Relaxed structures: R-3 CaSnO3(01-12) on Amm2 KNbO3(100)

1 cell of CaSnO3(01-12) on 2 of KNbO3(100), with [2-1-10] along [010]; the film is strained by +3.3% and −4.9% in the plane and +0.6% along its normal. The learned potential PET-MAD placed the film on the substrate, for up to three pairs of terminations. DFT then relaxed up to 6 Å on each side of the interface, with the rest of the substrate held and the rest of the film rigid, and the same atoms of each slab alone.

The interface (10 Ca, 10 K, 10 Nb, 60 O and 10 Sn atoms), relaxed in r2SCAN+rVV10:
100
Lattice="-4.0121 4.025 0 -4.038 -4.025 0 0 0 56" pbc="T T F"
K -3.964 0.061 7.561
O -5.939 2.098 7.658
Nb -2.054 -2.048 9.412
O -4.005 -1.91 9.533
O -5.933 0.022 9.537
O -1.949 0.147 9.552
O -3.867 2.069 9.553
Nb -2.005 2.011 9.824
K -8.046 0.001 11.619
K -4.016 0.008 11.646
O -5.977 -1.949 11.666
O -5.964 2.078 11.723
Nb -2.086 -2.08 13.666
O -3.967 -1.966 13.666
O -5.991 0.064 13.666
O -1.966 0.064 13.666
Nb -2.074 1.945 13.666
O -3.954 2.059 13.666
O -5.982 -1.951 15.649
O -1.957 -1.951 15.649
K -4.038 -0.013 15.649
K -0.013 -0.013 15.649
Nb -2.086 -2.08 17.632
O -3.967 -1.966 17.632
O -5.991 0.064 17.632
O -1.966 0.064 17.632
Nb -2.074 1.945 17.632
O -3.954 2.059 17.632
O -5.982 -1.951 19.614
O -1.957 -1.951 19.614
K -4.038 -0.013 19.614
K -0.013 -0.013 19.614
Nb -2.086 -2.08 21.597
O -3.967 -1.966 21.597
O -5.991 0.064 21.597
O -1.966 0.064 21.597
Nb -2.074 1.945 21.597
O -3.954 2.059 21.597
O -5.984 -1.954 23.57
K -4.028 -0.007 23.637
K -0.002 0 23.614
O -5.958 2.08 23.589
Nb -6.052 1.986 25.435
O -3.894 -1.963 25.637
O -5.981 0.129 25.638
O -1.932 0.028 25.703
O -3.989 2.105 25.708
Nb -2.059 1.966 25.771
O -5.869 -1.867 27.547
K -0.039 0.022 27.677
O -6.686 0.949 29.572
Ca -5.785 -1.206 29.746
O -3.979 2.202 29.941
Sn -1.914 -1.441 30.325
O -1.69 0.548 30.639
O -3.848 -0.918 30.979
Sn -3.559 0.997 31.653
Ca -3.74 -3.327 31.786
O -5.489 1.655 32.092
O -6.667 -1.268 32.251
O -3.01 0.465 33.574
O -4.259 -2.473 33.886
Ca -2.056 -1.568 34.097
Sn -6.176 -1.745 34.176
O -5.967 0.166 34.852
O -4.057 2.679 35.069
Sn -3.869 -3.452 35.744
Ca -3.986 0.413 35.888
O -1.754 1.289 36.031
O -2.989 -1.625 36.301
O -7.366 0.127 37.685
O -4.564 1.241 37.955
Ca -2.331 2.114 38.098
Sn -2.474 -2.071 38.244
O -2.26 -0.15 38.917
O -4.388 -1.663 39.133
Sn -4.174 0.256 39.809
Ca -0.279 0.096 39.953
O -6.097 0.972 40.096
O -3.294 2.083 40.367
O -3.659 -0.19 41.75
O -4.894 -3.101 42.02
Ca -2.662 -2.228 42.163
Sn -2.779 1.637 42.309
O -6.603 -0.467 42.982
O -4.693 2.046 43.198
Sn -0.47 -0.069 43.882
Ca -4.6 -0.235 43.968
O -2.39 0.654 44.16
O -3.639 -2.268 44.45
O -3.992 3.508 45.822
O -5.185 0.585 45.958
Ca -2.899 1.494 46.26
Sn -3.083 -2.739 46.382
O -2.801 -0.832 47.063
O -4.96 -2.3 47.387
Sn -4.775 -0.316 47.773
O -6.709 0.181 48.138
Ca -0.791 -0.628 48.172
O -3.953 1.334 48.429

The strained slab of R-3 CaSnO3(01-12) alone (10 Ca, 30 O and 10 Sn atoms), relaxed in r2SCAN+rVV10:
50
Lattice="-4.0121 4.025 0 -4.038 -4.025 0 0 0 32" pbc="T T F"
O -6.701 0.882 6.601
Ca -5.857 -1.183 6.873
O -3.955 2.045 6.895
Sn -1.875 -1.498 7.265
O -1.686 0.485 7.639
O -3.846 -0.977 7.965
Sn -3.56 0.93 8.642
Ca -3.753 -3.308 8.775
O -5.47 1.638 9.072
O -6.665 -1.293 9.207
O -3.006 0.456 10.568
O -4.26 -2.465 10.869
Sn -6.179 -1.746 11.15
Ca -2.05 -1.577 11.068
O -5.966 0.165 11.829
O -4.057 2.678 12.045
Sn -3.869 -3.453 12.72
Ca -3.986 0.412 12.865
O -1.754 1.288 13.008
O -2.988 -1.626 13.278
O -7.366 0.126 14.662
O -4.563 1.239 14.932
Ca -2.33 2.113 15.075
Sn -2.474 -2.072 15.22
O -2.259 -0.152 15.894
O -4.388 -1.664 16.11
Sn -4.174 0.255 16.785
Ca -0.279 0.095 16.93
O -6.097 0.971 17.073
O -3.293 2.082 17.343
O -3.659 -0.191 18.727
O -4.894 -3.103 18.997
Ca -2.661 -2.229 19.14
Sn -2.779 1.636 19.285
O -6.602 -0.469 19.959
O -4.693 2.044 20.175
Ca -4.6 -0.236 20.944
Sn -0.469 -0.071 20.859
O -2.39 0.653 21.137
O -3.639 -2.269 21.427
O -3.991 3.507 22.799
O -5.185 0.583 22.934
Ca -2.899 1.493 23.236
Sn -3.083 -2.74 23.358
O -2.801 -0.834 24.04
O -4.96 -2.301 24.363
Sn -4.774 -0.317 24.749
Ca -0.79 -0.629 25.148
O -6.709 0.179 25.115
O -3.952 1.333 25.406
